Relaxed structures from a DFT study of these cases:
- tricarbonyl(1,3-cyclohexadiene)ruthenium adsorbed on TiN(111), with a full layer of O in the places of the next N, and H on one O in three
- the reaction Ru(chd)(CO)3 → Ru(chd)(CO)2* + CO (Ru(chd)(CO)3 = tricarbonyl(1,3-cyclohexadiene)ruthenium) on TiN(111), with a full layer of O in the places of the next N, and H on one O in three
- the reaction O-H* + Ru(chd)(CO)3 → O-Ru(CO)3(chd·H)* (Ru(chd)(CO)3 = tricarbonyl(1,3-cyclohexadiene)ruthenium) on TiN(111), with a full layer of O in the places of the next N, and H on one O in three

They can include metastable forms and reference structures, such as a clean host or a free molecule. Learned potentials proposed many of the starting structures, and made any amorphous part.

A slab (C9H12N36O27RuTi48), relaxed in r2SCAN+rVV10 with the first 48 atoms held:
133
Lattice="10.3475 0 0 -5.1737 8.9612 0 0 0 32.5" pbc="T T F"
O 1.725 0 6
O 6.898 0 6
O -0.862 1.494 6
O 4.312 1.494 6
O 1.725 2.987 6
O 6.898 2.987 6
O -0.862 4.481 6
O 4.312 4.481 6
O -3.449 5.974 6
O 1.725 5.974 6
O -0.862 7.468 6
O 4.312 7.468 6
Ti 3.449 0 6.95
Ti 8.623 0 6.95
Ti 0.862 1.494 6.95
Ti 6.036 1.494 6.95
Ti -1.725 2.987 6.95
Ti 3.449 2.987 6.95
Ti 0.862 4.481 6.95
Ti 6.036 4.481 6.95
Ti -1.725 5.974 6.95
Ti 3.449 5.974 6.95
Ti -4.312 7.468 6.95
Ti 0.862 7.468 6.95
N 0 0 8.17
N 5.174 0 8.17
N 2.587 1.494 8.17
N 7.761 1.494 8.17
N 0 2.987 8.17
N 5.174 2.987 8.17
N -2.587 4.481 8.17
N 2.587 4.481 8.17
N 0 5.974 8.17
N 5.174 5.974 8.17
N -2.587 7.468 8.17
N 2.587 7.468 8.17
Ti 1.725 0 9.389
Ti 6.898 0 9.389
Ti -0.862 1.494 9.389
Ti 4.312 1.494 9.389
Ti 1.725 2.987 9.389
Ti 6.898 2.987 9.389
Ti -0.862 4.481 9.389
Ti 4.312 4.481 9.389
Ti -3.449 5.974 9.389
Ti 1.725 5.974 9.389
Ti -0.862 7.468 9.389
Ti 4.312 7.468 9.389
N 0.861 1.495 10.613
N 6.034 1.496 10.614
N -1.721 2.986 10.611
N 3.453 2.985 10.612
N 0.859 4.477 10.61
N 6.032 4.476 10.612
N -1.728 5.978 10.612
N 3.447 5.979 10.612
N -4.307 7.468 10.613
N 0.867 7.469 10.612
N -1.726 8.957 10.613
N 3.448 8.957 10.613
Ti 2.587 1.49 11.835
Ti 7.76 1.492 11.835
Ti 0 2.986 11.848
Ti 2.587 4.478 11.828
Ti 7.758 4.478 11.828
Ti -0.001 5.976 11.828
Ti 5.172 5.973 11.833
Ti -5.173 8.96 11.838
Ti 0 8.959 11.838
Ti 5.173 2.986 11.85
Ti -2.588 7.469 11.853
Ti 2.587 7.469 11.853
N -0.858 1.501 13.068
N 4.316 1.5 13.071
N 1.713 2.984 13.061
N 6.884 2.985 13.066
N -0.858 4.471 13.057
N 4.318 4.468 13.065
N -3.446 5.984 13.066
N 1.731 5.986 13.062
N -0.875 7.468 13.069
N 4.299 7.467 13.07
N 1.731 8.948 13.071
N -3.444 8.95 13.073
Ti 0.897 1.427 14.249
Ti 3.366 2.987 14.245
Ti 8.545 2.986 14.241
Ti 0.901 4.548 14.233
Ti 6.079 4.549 14.249
Ti -1.684 5.905 14.241
Ti 3.489 5.903 14.246
Ti 3.486 0.068 14.261
Ti 8.661 0.066 14.257
Ti 6.076 1.42 14.251
Ti 0.781 7.464 14.254
Ti 5.954 7.468 14.256
O -0.001 0.003 15.276
O 2.583 1.496 15.279
O 7.764 1.496 15.277
O 2.581 4.473 15.258
O 7.761 4.474 15.259
O -0.001 5.965 15.268
O 5.172 5.968 15.267
O -0.001 8.957 15.273
O -0.003 3.011 15.36
O 5.172 2.987 15.38
O -2.588 7.456 15.382
O 2.586 7.457 15.381
H 5.17 2.999 16.343
H -0.004 3.167 16.322
H -2.577 7.363 16.342
H 2.576 7.368 16.342
H 1.331 1.722 17.338
H 9.111 1.689 17.317
O -2.141 5.75 17.896
O 2.148 5.774 17.902
C -0.672 1.825 18.235
C 0.747 1.84 18.246
C -1.35 4.978 18.203
C 1.362 4.996 18.207
Ru 0.012 3.827 18.908
C 1.338 2.136 19.514
C 9.059 2.11 19.494
H 2.409 2.315 19.513
H 7.985 2.265 19.476
C -0.746 1.459 20.749
C 0 4.556 20.663
H 9.227 0.43 20.803
H 1.184 0.453 20.819
C 0.79 1.475 20.761
H 1.165 1.997 21.643
H 9.203 1.975 21.626
O -0.006 4.926 21.747

A slab (C9H12N36O27RuTi48), relaxed in r2SCAN+rVV10 with the first 48 atoms held:
133
Lattice="10.3475 0 0 -5.1737 8.9612 0 0 0 32.5" pbc="T T F"
O 1.725 0 6
O 6.898 0 6
O -0.862 1.494 6
O 4.312 1.494 6
O 1.725 2.987 6
O 6.898 2.987 6
O -0.862 4.481 6
O 4.312 4.481 6
O -3.449 5.974 6
O 1.725 5.974 6
O -0.862 7.468 6
O 4.312 7.468 6
Ti 3.449 0 6.95
Ti 8.623 0 6.95
Ti 0.862 1.494 6.95
Ti 6.036 1.494 6.95
Ti -1.725 2.987 6.95
Ti 3.449 2.987 6.95
Ti 0.862 4.481 6.95
Ti 6.036 4.481 6.95
Ti -1.725 5.974 6.95
Ti 3.449 5.974 6.95
Ti -4.312 7.468 6.95
Ti 0.862 7.468 6.95
N 0 0 8.17
N 5.174 0 8.17
N 2.587 1.494 8.17
N 7.761 1.494 8.17
N 0 2.987 8.17
N 5.174 2.987 8.17
N -2.587 4.481 8.17
N 2.587 4.481 8.17
N 0 5.974 8.17
N 5.174 5.974 8.17
N -2.587 7.468 8.17
N 2.587 7.468 8.17
Ti 1.725 0 9.389
Ti 6.898 0 9.389
Ti -0.862 1.494 9.389
Ti 4.312 1.494 9.389
Ti 1.725 2.987 9.389
Ti 6.898 2.987 9.389
Ti -0.862 4.481 9.389
Ti 4.312 4.481 9.389
Ti -3.449 5.974 9.389
Ti 1.725 5.974 9.389
Ti -0.862 7.468 9.389
Ti 4.312 7.468 9.389
N 0.86 1.498 10.612
N 6.033 1.498 10.612
N -1.72 2.988 10.612
N 3.453 2.987 10.613
N 0.861 4.477 10.612
N 6.034 4.476 10.613
N -1.726 5.976 10.613
N 3.448 5.976 10.613
N -4.307 7.466 10.612
N 0.866 7.466 10.611
N -1.729 8.957 10.612
N 3.446 8.957 10.61
Ti 2.585 1.493 11.833
Ti 7.759 1.495 11.828
Ti -2.587 4.479 11.838
Ti 2.587 4.479 11.838
Ti 0 5.972 11.835
Ti 5.174 5.97 11.835
Ti 2.587 7.467 11.847
Ti -0.002 8.959 11.828
Ti 5.174 8.959 11.828
Ti 0 2.989 11.853
Ti 5.173 2.988 11.853
Ti -2.587 7.466 11.85
N -0.856 1.505 13.061
N 4.314 1.503 13.065
N 1.713 2.986 13.07
N 6.886 2.988 13.068
N -0.856 4.468 13.072
N 4.317 4.469 13.074
N -3.444 5.98 13.071
N 1.729 5.981 13.068
N -0.876 7.465 13.066
N 4.3 7.465 13.062
N -3.443 8.948 13.065
N 1.729 8.951 13.057
Ti 3.492 0.069 14.249
Ti 8.662 0.067 14.233
Ti 0.902 1.422 14.246
Ti 6.077 1.425 14.24
Ti 3.484 5.908 14.249
Ti 0.785 7.467 14.242
Ti 5.953 7.467 14.245
Ti 3.367 2.987 14.256
Ti 8.541 2.983 14.254
Ti 0.901 4.546 14.257
Ti 6.073 4.548 14.261
Ti -1.684 5.9 14.251
O 2.585 1.487 15.266
O 7.76 1.484 15.268
O 2.586 4.483 15.277
O 7.76 4.477 15.273
O 0.004 5.977 15.277
O 5.17 5.976 15.279
O 0 8.954 15.258
O 5.168 8.954 15.258
O -0.001 2.976 15.381
O 5.173 2.975 15.382
O -2.588 7.468 15.381
O 2.585 7.492 15.361
H -0.011 2.887 16.342
H 5.184 2.879 16.342
H -2.589 7.481 16.343
H 2.586 7.648 16.322
H 1.345 6.171 17.321
H 3.913 6.195 17.34
O -0.435 1.288 17.903
O 5.627 1.271 17.898
C 6.418 0.499 18.203
C 9.126 0.511 18.207
C 1.911 6.305 18.237
C 3.33 6.316 18.248
Ru 2.602 8.304 18.908
C 1.296 6.593 19.497
C 3.923 6.61 19.516
H 0.223 6.752 19.48
H 4.994 6.785 19.514
C 7.765 0.07 20.665
H 1.461 4.91 20.801
H 3.765 4.93 20.824
C 1.837 5.939 20.751
C 3.373 5.952 20.764
H 1.439 6.453 21.628
H 3.748 6.475 21.645
O 7.758 0.438 21.749

A slab (C9H12N36O27RuTi48), relaxed in r2SCAN+rVV10 with the first 48 atoms held:
133
Lattice="10.3475 0 0 -5.1737 8.9612 0 0 0 32.5" pbc="T T F"
O 1.725 0 6
O 6.898 0 6
O -0.862 1.494 6
O 4.312 1.494 6
O 1.725 2.987 6
O 6.898 2.987 6
O -0.862 4.481 6
O 4.312 4.481 6
O -3.449 5.974 6
O 1.725 5.974 6
O -0.862 7.468 6
O 4.312 7.468 6
Ti 3.449 0 6.95
Ti 8.623 0 6.95
Ti 0.862 1.494 6.95
Ti 6.036 1.494 6.95
Ti -1.725 2.987 6.95
Ti 3.449 2.987 6.95
Ti 0.862 4.481 6.95
Ti 6.036 4.481 6.95
Ti -1.725 5.974 6.95
Ti 3.449 5.974 6.95
Ti -4.312 7.468 6.95
Ti 0.862 7.468 6.95
N 0 0 8.17
N 5.174 0 8.17
N 2.587 1.494 8.17
N 7.761 1.494 8.17
N 0 2.987 8.17
N 5.174 2.987 8.17
N -2.587 4.481 8.17
N 2.587 4.481 8.17
N 0 5.974 8.17
N 5.174 5.974 8.17
N -2.587 7.468 8.17
N 2.587 7.468 8.17
Ti 1.725 0 9.389
Ti 6.898 0 9.389
Ti -0.862 1.494 9.389
Ti 4.312 1.494 9.389
Ti 1.725 2.987 9.389
Ti 6.898 2.987 9.389
Ti -0.862 4.481 9.389
Ti 4.312 4.481 9.389
Ti -3.449 5.974 9.389
Ti 1.725 5.974 9.389
Ti -0.862 7.468 9.389
Ti 4.312 7.468 9.389
N 0.859 1.497 10.612
N 6.034 1.497 10.612
N -1.721 2.987 10.613
N 3.454 2.987 10.612
N 0.861 4.476 10.612
N 6.034 4.477 10.612
N -1.727 5.977 10.612
N 3.447 5.977 10.612
N -4.308 7.467 10.613
N 0.867 7.466 10.612
N -1.727 8.957 10.611
N 3.446 8.957 10.612
Ti 2.583 1.492 11.831
Ti 7.76 1.493 11.835
Ti 2.587 4.478 11.834
Ti 7.76 4.479 11.835
Ti -0.002 5.971 11.83
Ti 5.171 5.973 11.835
Ti -2.587 7.468 11.849
Ti 0 8.959 11.828
Ti 5.172 8.96 11.834
Ti 0 2.988 11.853
Ti 5.175 2.988 11.852
Ti 2.589 7.467 11.852
N -0.858 1.501 13.07
N 4.317 1.503 13.063
N 1.711 2.986 13.067
N 6.886 2.986 13.068
N -0.856 4.468 13.068
N 4.316 4.47 13.068
N -3.444 5.98 13.066
N 1.731 5.982 13.066
N -0.875 7.467 13.062
N 4.297 7.467 13.069
N -3.443 8.951 13.064
N 1.731 8.95 13.066
Ti 3.491 0.071 14.244
Ti 0.904 1.422 14.249
Ti 6.077 1.423 14.25
Ti 3.369 2.988 14.247
Ti -1.682 5.904 14.245
Ti 0.782 7.468 14.244
Ti 5.959 7.465 14.238
Ti 8.663 0.066 14.257
Ti 8.54 2.985 14.25
Ti 6.072 4.545 14.251
Ti 0.903 4.551 14.251
Ti 3.491 5.905 14.256
O 2.587 1.489 15.266
O 7.759 1.491 15.269
O 2.586 4.479 15.272
O 7.758 4.483 15.276
O -0.001 5.973 15.266
O 5.177 5.975 15.275
O -0.003 8.959 15.262
O 5.175 8.957 15.276
O 0.001 2.986 15.382
O 5.169 2.976 15.371
O -2.575 7.474 15.369
O 2.577 7.467 15.373
H 5.108 2.922 16.334
H 0.008 2.989 16.344
H 2.498 7.443 16.336
H -2.541 7.5 16.333
H 6.999 5.583 17.226
H 5.728 7.81 17.267
C -3.478 6.15 18.143
O 4.578 3.054 18.237
C -4.182 7.385 18.165
O 2.344 6.959 18.258
C 4.705 4.124 18.644
C 3.332 6.525 18.662
Ru 5.016 5.89 19.274
H 7.62 4.625 19.45
C -3.117 5.639 19.432
C -4.419 7.921 19.472
H 5.254 8.77 19.523
H -1.49 6.739 20.265
H -2.633 8.74 20.303
C -2.552 6.571 20.48
C -3.314 7.905 20.504
C 4.674 5.674 21.146
H -2.593 6.085 21.456
H -3.74 8.088 21.492
O 4.528 5.579 22.277

A slab (C9H12N36O27RuTi48), relaxed in r2SCAN+rVV10 with the first 48 atoms held:
133
Lattice="10.3475 0 0 -5.1737 8.9612 0 0 0 32.5" pbc="T T F"
O 1.725 0 6
O 6.898 0 6
O -0.862 1.494 6
O 4.312 1.494 6
O 1.725 2.987 6
O 6.898 2.987 6
O -0.862 4.481 6
O 4.312 4.481 6
O -3.449 5.974 6
O 1.725 5.974 6
O -0.862 7.468 6
O 4.312 7.468 6
Ti 3.449 0 6.95
Ti 8.623 0 6.95
Ti 0.862 1.494 6.95
Ti 6.036 1.494 6.95
Ti -1.725 2.987 6.95
Ti 3.449 2.987 6.95
Ti 0.862 4.481 6.95
Ti 6.036 4.481 6.95
Ti -1.725 5.974 6.95
Ti 3.449 5.974 6.95
Ti -4.312 7.468 6.95
Ti 0.862 7.468 6.95
N 0 0 8.17
N 5.174 0 8.17
N 2.587 1.494 8.17
N 7.761 1.494 8.17
N 0 2.987 8.17
N 5.174 2.987 8.17
N -2.587 4.481 8.17
N 2.587 4.481 8.17
N 0 5.974 8.17
N 5.174 5.974 8.17
N -2.587 7.468 8.17
N 2.587 7.468 8.17
Ti 1.725 0 9.389
Ti 6.898 0 9.389
Ti -0.862 1.494 9.389
Ti 4.312 1.494 9.389
Ti 1.725 2.987 9.389
Ti 6.898 2.987 9.389
Ti -0.862 4.481 9.389
Ti 4.312 4.481 9.389
Ti -3.449 5.974 9.389
Ti 1.725 5.974 9.389
Ti -0.862 7.468 9.389
Ti 4.312 7.468 9.389
N 0.861 1.496 10.612
N 6.034 1.497 10.613
N -1.722 2.987 10.612
N 3.454 2.986 10.612
N 0.86 4.476 10.61
N 6.033 4.476 10.613
N -1.728 5.977 10.612
N 3.448 5.978 10.612
N -4.307 7.467 10.613
N 0.867 7.468 10.612
N -1.726 8.956 10.612
N 3.448 8.958 10.612
Ti 2.586 1.49 11.834
Ti 7.758 1.493 11.835
Ti 0 2.986 11.848
Ti 2.587 4.478 11.829
Ti 7.758 4.478 11.834
Ti -0.001 5.973 11.829
Ti 5.173 5.974 11.835
Ti 2.589 7.471 11.848
Ti -5.173 8.959 11.836
Ti 0.001 8.96 11.835
Ti 5.174 2.988 11.852
Ti -2.586 7.467 11.852
N -0.857 1.502 13.065
N 4.317 1.501 13.069
N 1.712 2.985 13.061
N 6.884 2.986 13.07
N -0.857 4.469 13.061
N 4.319 4.469 13.067
N -3.445 5.982 13.069
N 1.731 5.985 13.062
N -0.875 7.468 13.067
N 4.301 7.466 13.069
N -3.443 8.948 13.071
N 1.73 8.951 13.068
Ti 8.662 0.067 14.244
Ti 0.902 1.429 14.247
Ti 3.367 2.986 14.245
Ti 8.549 2.989 14.245
Ti 0.9 4.544 14.241
Ti -1.684 5.903 14.244
Ti 3.49 5.902 14.248
Ti 0.78 7.467 14.247
Ti 3.486 0.068 14.257
Ti 6.075 1.423 14.254
Ti 6.078 4.547 14.258
Ti 5.958 7.466 14.255
O -0.001 0 15.273
O 2.584 1.493 15.27
O 7.762 1.493 15.271
O -2.585 4.476 15.272
O 2.58 4.483 15.256
O 0.006 5.968 15.256
O 5.171 5.971 15.27
O 0 8.957 15.269
O 0.001 2.991 15.371
O 5.162 2.987 15.387
O -2.579 7.457 15.386
O 2.586 7.466 15.381
H 5.085 2.999 16.348
H 0.027 3.053 16.346
H -2.524 7.396 16.347
H 2.582 7.459 16.344
H 0.028 0.82 17.373
H 8.226 2.161 17.402
O 2.978 3.371 17.959
O -1.184 5.886 17.951
C 1.869 3.385 18.245
C -0.651 4.913 18.242
C -0.368 1.222 18.3
C 8.774 1.969 18.318
Ru 0.081 3.282 18.951
H 1.317 0.732 19.534
C 0.316 1.155 19.557
C 8.432 2.534 19.588
H 7.608 3.242 19.592
C 0.506 3.971 20.675
C -0.471 0.886 20.821
C 8.57 1.694 20.84
H 7.704 1.026 20.914
H 4.491 8.773 20.886
H 0.145 1.128 21.689
H 8.53 2.343 21.717
O 0.72 4.32 21.744

A slab (C9H12N36O27RuTi48), relaxed in r2SCAN+rVV10 with the first 48 atoms held:
133
Lattice="10.3475 0 0 -5.1737 8.9612 0 0 0 32.5" pbc="T T F"
O 1.725 0 6
O 6.898 0 6
O -0.862 1.494 6
O 4.312 1.494 6
O 1.725 2.987 6
O 6.898 2.987 6
O -0.862 4.481 6
O 4.312 4.481 6
O -3.449 5.974 6
O 1.725 5.974 6
O -0.862 7.468 6
O 4.312 7.468 6
Ti 3.449 0 6.95
Ti 8.623 0 6.95
Ti 0.862 1.494 6.95
Ti 6.036 1.494 6.95
Ti -1.725 2.987 6.95
Ti 3.449 2.987 6.95
Ti 0.862 4.481 6.95
Ti 6.036 4.481 6.95
Ti -1.725 5.974 6.95
Ti 3.449 5.974 6.95
Ti -4.312 7.468 6.95
Ti 0.862 7.468 6.95
N 0 0 8.17
N 5.174 0 8.17
N 2.587 1.494 8.17
N 7.761 1.494 8.17
N 0 2.987 8.17
N 5.174 2.987 8.17
N -2.587 4.481 8.17
N 2.587 4.481 8.17
N 0 5.974 8.17
N 5.174 5.974 8.17
N -2.587 7.468 8.17
N 2.587 7.468 8.17
Ti 1.725 0 9.389
Ti 6.898 0 9.389
Ti -0.862 1.494 9.389
Ti 4.312 1.494 9.389
Ti 1.725 2.987 9.389
Ti 6.898 2.987 9.389
Ti -0.862 4.481 9.389
Ti 4.312 4.481 9.389
Ti -3.449 5.974 9.389
Ti 1.725 5.974 9.389
Ti -0.862 7.468 9.389
Ti 4.312 7.468 9.389
N 0.859 1.496 10.612
N 6.034 1.497 10.612
N -1.72 2.986 10.613
N 3.453 2.988 10.612
N 0.861 4.476 10.612
N 6.034 4.478 10.612
N -1.726 5.977 10.612
N 3.447 5.978 10.614
N -4.308 7.467 10.612
N 0.867 7.466 10.612
N -1.727 8.957 10.61
N 3.446 8.957 10.613
Ti 2.585 1.493 11.829
Ti 7.759 1.493 11.833
Ti 5.175 2.99 11.849
Ti -2.585 4.478 11.833
Ti 2.587 4.48 11.836
Ti 0 5.971 11.833
Ti 5.171 5.974 11.836
Ti -2.588 7.467 11.848
Ti 0 8.959 11.829
Ti 5.172 8.958 11.835
Ti 0.001 2.987 11.851
Ti 2.586 7.468 11.853
N -0.858 1.501 13.068
N 4.317 1.504 13.063
N 1.711 2.987 13.068
N 6.886 2.985 13.067
N -0.855 4.467 13.068
N 4.316 4.471 13.069
N -3.445 5.984 13.064
N 1.73 5.981 13.07
N -0.874 7.467 13.06
N 4.298 7.466 13.073
N -3.444 8.949 13.063
N 1.731 8.95 13.067
Ti 3.485 0.064 14.242
Ti 0.904 1.422 14.245
Ti 6.075 1.42 14.248
Ti 3.367 2.987 14.248
Ti 6.075 4.547 14.242
Ti -1.687 5.91 14.239
Ti 0.781 7.465 14.244
Ti 8.663 0.067 14.257
Ti 8.542 2.985 14.251
Ti 0.899 4.551 14.257
Ti 3.489 5.905 14.258
Ti 5.96 7.47 14.254
O 5.166 0.001 15.258
O 2.591 1.49 15.258
O 7.757 1.492 15.269
O 2.585 4.476 15.271
O 7.759 4.481 15.266
O -0.007 5.973 15.274
O 5.178 5.971 15.277
O -5.173 8.96 15.269
O 0.003 2.978 15.388
O 5.173 2.985 15.381
O -2.578 7.468 15.371
O 2.576 7.47 15.384
H 0.045 2.91 16.348
H 5.173 2.978 16.343
H -2.506 7.494 16.344
H 2.492 7.496 16.344
H -1.661 5.075 17.327
H 6.324 6.004 17.306
O 0.777 7.904 17.91
O 1.562 0.974 18.028
C -2.153 5.36 18.249
C 6.881 5.894 18.232
C -0.323 7.801 18.217
C 2.178 0.045 18.291
Ru -2.069 7.45 18.94
H -0.449 5.128 19.53
C -1.507 5.376 19.524
C 6.414 6.375 19.499
H 5.484 6.936 19.484
C 6.647 5.541 20.742
C -1.746 8.138 20.687
H 8.039 3.867 20.806
H 5.903 4.736 20.774
C -2.278 4.962 20.759
H -1.738 5.29 21.649
H 6.47 6.155 21.627
O -1.578 8.476 21.768

A slab (C9H12N36O27RuTi48), relaxed in r2SCAN+rVV10 with the first 48 atoms held:
133
Lattice="10.3475 0 0 -5.1737 8.9612 0 0 0 32.5" pbc="T T F"
O 1.725 0 6
O 6.898 0 6
O -0.862 1.494 6
O 4.312 1.494 6
O 1.725 2.987 6
O 6.898 2.987 6
O -0.862 4.481 6
O 4.312 4.481 6
O -3.449 5.974 6
O 1.725 5.974 6
O -0.862 7.468 6
O 4.312 7.468 6
Ti 3.449 0 6.95
Ti 8.623 0 6.95
Ti 0.862 1.494 6.95
Ti 6.036 1.494 6.95
Ti -1.725 2.987 6.95
Ti 3.449 2.987 6.95
Ti 0.862 4.481 6.95
Ti 6.036 4.481 6.95
Ti -1.725 5.974 6.95
Ti 3.449 5.974 6.95
Ti -4.312 7.468 6.95
Ti 0.862 7.468 6.95
N 0 0 8.17
N 5.174 0 8.17
N 2.587 1.494 8.17
N 7.761 1.494 8.17
N 0 2.987 8.17
N 5.174 2.987 8.17
N -2.587 4.481 8.17
N 2.587 4.481 8.17
N 0 5.974 8.17
N 5.174 5.974 8.17
N -2.587 7.468 8.17
N 2.587 7.468 8.17
Ti 1.725 0 9.389
Ti 6.898 0 9.389
Ti -0.862 1.494 9.389
Ti 4.312 1.494 9.389
Ti 1.725 2.987 9.389
Ti 6.898 2.987 9.389
Ti -0.862 4.481 9.389
Ti 4.312 4.481 9.389
Ti -3.449 5.974 9.389
Ti 1.725 5.974 9.389
Ti -0.862 7.468 9.389
Ti 4.312 7.468 9.389
N 0.86 1.498 10.611
N 6.033 1.496 10.613
N -1.721 2.987 10.613
N 3.454 2.988 10.612
N 0.861 4.477 10.612
N 6.034 4.476 10.612
N -1.726 5.976 10.613
N 3.447 5.978 10.613
N -4.307 7.467 10.612
N 0.867 7.467 10.613
N -1.726 8.957 10.611
N 3.445 8.957 10.611
Ti 2.586 1.494 11.828
Ti 7.758 1.492 11.835
Ti -0.001 2.989 11.849
Ti 2.588 4.48 11.835
Ti 7.76 4.478 11.835
Ti -0.001 5.973 11.835
Ti 5.173 5.972 11.835
Ti -2.586 7.467 11.848
Ti 0 8.958 11.834
Ti 5.172 8.96 11.828
Ti 5.175 2.987 11.852
Ti 2.587 7.467 11.851
N -0.858 1.504 13.064
N 4.317 1.502 13.066
N 1.711 2.988 13.064
N 6.884 2.985 13.069
N -0.857 4.469 13.068
N 4.317 4.468 13.069
N -3.445 5.981 13.067
N 1.731 5.984 13.069
N -0.873 7.467 13.067
N 4.299 7.466 13.066
N -3.444 8.95 13.06
N 1.731 8.949 13.069
Ti 3.488 0.063 14.248
Ti 8.664 0.067 14.248
Ti 0.902 1.423 14.241
Ti 3.367 2.985 14.247
Ti 8.54 2.985 14.248
Ti 0.903 4.549 14.249
Ti -1.689 5.909 14.245
Ti 5.959 7.465 14.246
Ti 6.076 1.422 14.252
Ti 6.072 4.546 14.253
Ti 3.49 5.903 14.253
Ti 0.784 7.469 14.253
O 0.005 0.003 15.256
O 2.579 1.488 15.257
O 7.761 1.49 15.268
O 2.586 4.477 15.268
O 7.759 4.479 15.272
O -0.001 5.972 15.273
O 5.178 5.974 15.273
O -0.006 8.956 15.272
O -0.001 2.984 15.38
O 5.165 2.977 15.386
O -2.592 7.472 15.373
O 2.597 7.469 15.386
H 5.111 2.92 16.347
H 0.003 2.972 16.343
H -2.633 7.537 16.347
H 2.667 7.489 16.347
H -2.887 5.295 17.38
H -0.662 6.515 17.375
O 3.737 1.352 17.971
O 4.67 7.941 17.971
C 3.178 0.394 18.259
C -2.453 5.67 18.302
C -1.211 6.353 18.298
C -4.568 7.921 18.258
Ru -2.786 7.748 18.96
H 6.207 5.265 19.565
C -3.119 5.634 19.569
C -0.82 6.9 19.563
H 0.039 7.565 19.553
C -3.169 8.445 20.691
C -2.323 5.324 20.82
C -0.977 6.064 20.816
H -2.167 4.24 20.879
H -0.146 5.351 20.872
H -2.911 5.596 21.699
H -0.888 6.707 21.693
O -3.362 8.796 21.764

A slab (C8H12N36O26RuTi48), relaxed in r2SCAN+rVV10 with the first 48 atoms held:
131
Lattice="10.3475 0 0 -5.1737 8.9612 0 0 0 32.5" pbc="T T F"
O 1.725 0 6
O 6.898 0 6
O -0.862 1.494 6
O 4.311 1.494 6
O 1.725 2.987 6
O 6.898 2.987 6
O -0.862 4.481 6
O 4.311 4.481 6
O -3.449 5.974 6
O 1.725 5.974 6
O -0.862 7.468 6
O 4.312 7.468 6
Ti 3.449 0 6.95
Ti 8.623 0 6.95
Ti 0.862 1.494 6.95
Ti 6.036 1.494 6.95
Ti -1.725 2.987 6.95
Ti 3.449 2.987 6.95
Ti 0.862 4.481 6.95
Ti 6.036 4.481 6.95
Ti -1.725 5.974 6.95
Ti 3.449 5.974 6.95
Ti -4.311 7.468 6.95
Ti 0.862 7.468 6.95
N 0 0 8.17
N 5.174 0 8.17
N 2.587 1.494 8.17
N 7.761 1.494 8.17
N 0 2.987 8.17
N 5.174 2.987 8.17
N -2.587 4.481 8.17
N 2.587 4.481 8.17
N 0 5.974 8.17
N 5.174 5.974 8.17
N -2.587 7.468 8.17
N 2.587 7.468 8.17
Ti 1.725 0 9.389
Ti 6.898 0 9.389
Ti -0.862 1.494 9.389
Ti 4.311 1.494 9.389
Ti 1.725 2.987 9.389
Ti 6.898 2.987 9.389
Ti -0.862 4.481 9.389
Ti 4.311 4.481 9.389
Ti -3.449 5.974 9.389
Ti 1.725 5.974 9.389
Ti -0.862 7.468 9.389
Ti 4.312 7.468 9.389
N 0.861 1.497 10.611
N 6.034 1.498 10.613
N -1.721 2.986 10.611
N 3.455 2.987 10.613
N 0.86 4.476 10.612
N 6.032 4.476 10.612
N -1.728 5.975 10.613
N 3.446 5.977 10.613
N -4.308 7.467 10.611
N 0.866 7.466 10.612
N -1.726 8.957 10.612
N 3.446 8.957 10.611
Ti 5.176 0.001 11.834
Ti 10.345 0 11.83
Ti 2.585 1.494 11.831
Ti 7.76 1.495 11.833
Ti 0 2.986 11.85
Ti 2.585 4.479 11.837
Ti 7.757 4.473 11.837
Ti 0 5.974 11.831
Ti 5.172 5.972 11.834
Ti -2.587 7.466 11.845
Ti 2.586 7.47 11.85
Ti 5.177 2.985 11.855
N -0.857 1.503 13.061
N 4.315 1.503 13.067
N 1.711 2.987 13.067
N 6.884 2.985 13.071
N -0.855 4.469 13.065
N 4.316 4.472 13.073
N -3.444 5.981 13.067
N 1.729 5.983 13.07
N -0.876 7.466 13.066
N 4.3 7.46 13.062
N -3.441 8.949 13.063
N 1.729 8.95 13.064
Ti 8.661 0.052 14.228
Ti 0.903 1.427 14.239
Ti 6.076 1.429 14.244
Ti 8.549 2.983 14.24
Ti -1.688 5.901 14.249
Ti 5.958 7.465 14.245
Ti 3.492 0.069 14.254
Ti 3.368 2.985 14.251
Ti 0.9 4.546 14.256
Ti 6.074 4.548 14.258
Ti 3.484 5.906 14.266
Ti 0.783 7.461 14.252
O -5.169 8.956 15.243
O 2.582 1.487 15.265
O 7.782 1.475 15.33
O 2.583 4.477 15.266
O 7.762 4.475 15.257
O -0.005 5.972 15.263
O 5.173 5.978 15.266
O -0.001 8.956 15.25
O -0.009 2.985 15.381
O 5.165 2.982 15.374
O -2.585 7.465 15.381
O 2.574 7.483 15.374
H -0.099 2.985 16.343
H 5.175 2.963 16.339
H -2.565 7.453 16.345
H 2.574 7.665 16.329
H 4.272 7.881 17.316
H 0.342 1.015 17.351
Ru 7.772 1.418 17.68
C 7.019 3.123 17.843
C 6.174 0.456 17.915
C -0.447 0.847 18.075
O 6.537 4.143 18.094
C 3.968 8.599 18.075
O 0.089 8.831 18.312
C -0.865 1.85 18.97
H -0.38 2.819 19.024
H 2.748 7.264 19.231
C 3.543 7.994 19.401
C 8.306 1.488 19.733
H 4.387 7.434 19.821
H 7.858 2.282 20.325
C 8.251 0.12 20.381
H 2.055 8.89 20.713
H 8.874 0.124 21.283
